Relaxed crystal structures

CuZn2(AsO4)2 (P-1), relaxed in PBE:
{"group": "P-1", "cell": {"a": 5.14, "b": 5.409, "c": 6.864, "alpha": 70.08, "beta": 87.37, "gamma": 67.64}, "sites": [["Cu", "1a", 0, 0, 0], ["Zn", "2i", 0.2743, 0.2452, 0.3109], ["As", "2i", 0.3627, 0.3509, 0.7761], ["O", "2i", 0.1266, 0.6854, 0.6518], ["O", "2i", 0.2328, 0.204, 0.0056], ["O", "2i", 0.3201, 0.6302, 0.1666], ["O", "2i", 0.4131, 0.1452, 0.6235]]}

ZnFe2O4 (Fd-3m), relaxed in PBE:
{"group": "Fd-3m", "origin": 2, "cell": {"a": 8.493}, "sites": [["Zn", "8a", 0.125, 0.125, 0.125], ["Fe", "16d", 0.5, 0.5, 0.5], ["O", "32e", 0.2608, 0.2608, 0.2608]]}

Fe2O3 (R-3c), relaxed in PBE:
{"group": "R-3c", "cell": {"a": 5.154, "c": 13.963}, "sites": [["Fe", "12c", 0, 0, 0.356], ["O", "18e", 0.3071, 0, 0.25]]}

ZnMnO3 (R-3), relaxed in PBE:
{"group": "R-3", "cell": {"a": 5, "c": 13.942}, "sites": [["Zn", "6c", 0, 0, 0.3676], ["Mn", "6c", 0, 0, 0.1595], ["O", "18f", 0.3192, 0.028, 0.2429]]}

Zn2Mn3O8 (R-3m), relaxed in PBE:
{"group": "R-3m", "cell": {"a": 5.824, "c": 14.233}, "sites": [["Zn", "6c", 0, 0, 0.3857], ["Mn", "9d", 0.5, 0, 0.5], ["O", "6c", 0, 0, 0.2402], ["O", "18h", 0.1523, -0.1523, 0.0975]]}

ZnNiMn2O6 (R3), relaxed in PBE:
{"group": "R3", "cell": {"a": 4.958, "c": 13.738}, "sites": [["Zn", "3a", 0, 0, 0.367], ["Ni", "3a", 0, 0, 0.6448], ["Mn", "3a", 0, 0, 0.1597], ["Mn", "3a", 0, 0, 0.8457], ["O", "9b", 0.3173, 0.0154, 0.246], ["O", "9b", 0.6842, 0.9726, 0.7574]]}

CuZnMn3O8 (Cm), relaxed in PBE:
{"group": "Cm", "cell": {"a": 9.828, "b": 5.683, "c": 4.953, "beta": 101.69}, "sites": [["Cu", "2a", 0.229, 0.5, 0.58], ["Zn", "2a", 0.8013, 0.5, 0.409], ["Mn", "2a", 0.0114, 0, 0.5108], ["Mn", "4b", 0.0101, 0.2581, 0.0103], ["O", "4b", 0.1263, 0.2294, 0.3777], ["O", "4b", 0.8935, 0.2252, 0.6458], ["O", "2a", 0.1097, 0, 0.8801], ["O", "2a", 0.9122, 0, 0.146], ["O", "2a", 0.1121, 0.5, 0.9045], ["O", "2a", 0.9047, 0.5, 0.1115]]}

ZnNiMn3O8 (Cm), relaxed in PBE:
{"group": "Cm", "cell": {"a": 9.588, "b": 5.716, "c": 4.934, "beta": 98.8}, "sites": [["Ni", "2a", 0.225, 0.5, 0.603], ["Zn", "2a", 0.8114, 0.5, 0.453], ["Mn", "2a", 0.0161, 0, 0.5346], ["Mn", "4b", 0.0175, 0.2557, 0.0317], ["O", "4b", 0.132, 0.2313, 0.3941], ["O", "4b", 0.898, 0.2256, 0.6811], ["O", "2a", 0.118, 0, 0.8932], ["O", "2a", 0.9161, 0, 0.1779], ["O", "2a", 0.1261, 0.5, 0.9198], ["O", "2a", 0.9107, 0.5, 0.1385]]}

ZnMnO3 (R3c), relaxed in PBE:
{"group": "R3c", "cell": {"a": 5.049, "c": 13.184}, "sites": [["Zn", "6a", 0, 0, 0.287], ["Mn", "6a", 0, 0, 0.0082], ["O", "18b", 0.0519, 0.3416, 0.0826]]}

ZnNiMnO4 (Imma), relaxed in PBE:
{"group": "Imma", "cell": {"a": 5.841, "b": 5.851, "c": 8.476}, "sites": [["Zn", "4e", 0, 0.25, 0.3618], ["Mn", "4a", 0, 0, 0], ["Ni", "4d", 0.25, 0.25, 0.75], ["O", "8h", 0, 0.9812, 0.2236], ["O", "8i", 0.2206, 0.25, 0.9984]]}

ZnMnCr2O6 (R3), relaxed in PBE:
{"group": "R3", "cell": {"a": 4.999, "c": 13.674}, "sites": [["Zn", "3a", 0, 0, 0.366], ["Cr", "3a", 0, 0, 0.6453], ["Cr", "3a", 0, 0, 0.1551], ["Mn", "3a", 0, 0, 0.8421], ["O", "9b", 0.3248, 0.0027, 0.2408], ["O", "9b", 0.6961, 0.9785, 0.7482]]}

ZnFe2O4 (R3m), relaxed in PBE:
{"group": "R3m", "cell": {"a": 5.983, "c": 14.703}, "sites": [["Zn", "3a", 0, 0, 0], ["Zn", "3a", 0, 0, 0.3779], ["Fe", "3a", 0, 0, 0.6225], ["Fe", "9b", 0.5014, 0.4986, 0.4991], ["O", "3a", 0, 0, 0.2429], ["O", "3a", 0, 0, 0.7511], ["O", "9b", 0.1545, 0.8455, 0.092], ["O", "9b", 0.8401, 0.1599, 0.9097]]}

ZnNiMn3O8 (P1), relaxed in PBE:
{"group": "P1", "cell": {"a": 5.727, "b": 5.736, "c": 4.903, "alpha": 89.78, "beta": 61.5, "gamma": 70.49}, "sites": [["Ni", "1a", 0.428, 0.403, 0.276], ["Zn", "1a", 0.5993, 0.6893, 0.7342], ["Mn", "1a", 0.0113, 0.0447, 0.5045], ["Mn", "1a", 0.0272, 0.2955, 1.0003], ["Mn", "1a", 0.9956, 0.7879, 0.0061], ["O", "1a", 0.2318, 0.2078, 0.2098], ["O", "1a", 0.2417, 0.7323, 0.1865], ["O", "1a", 0.2269, 0.9672, 0.7194], ["O", "1a", 0.237, 0.4724, 0.7352], ["O", "1a", 0.7985, 0.8811, 0.792], ["O", "1a", 0.7782, 0.3447, 0.8213], ["O", "1a", 0.7954, 0.1162, 0.2881], ["O", "1a", 0.7776, 0.6109, 0.2637]]}
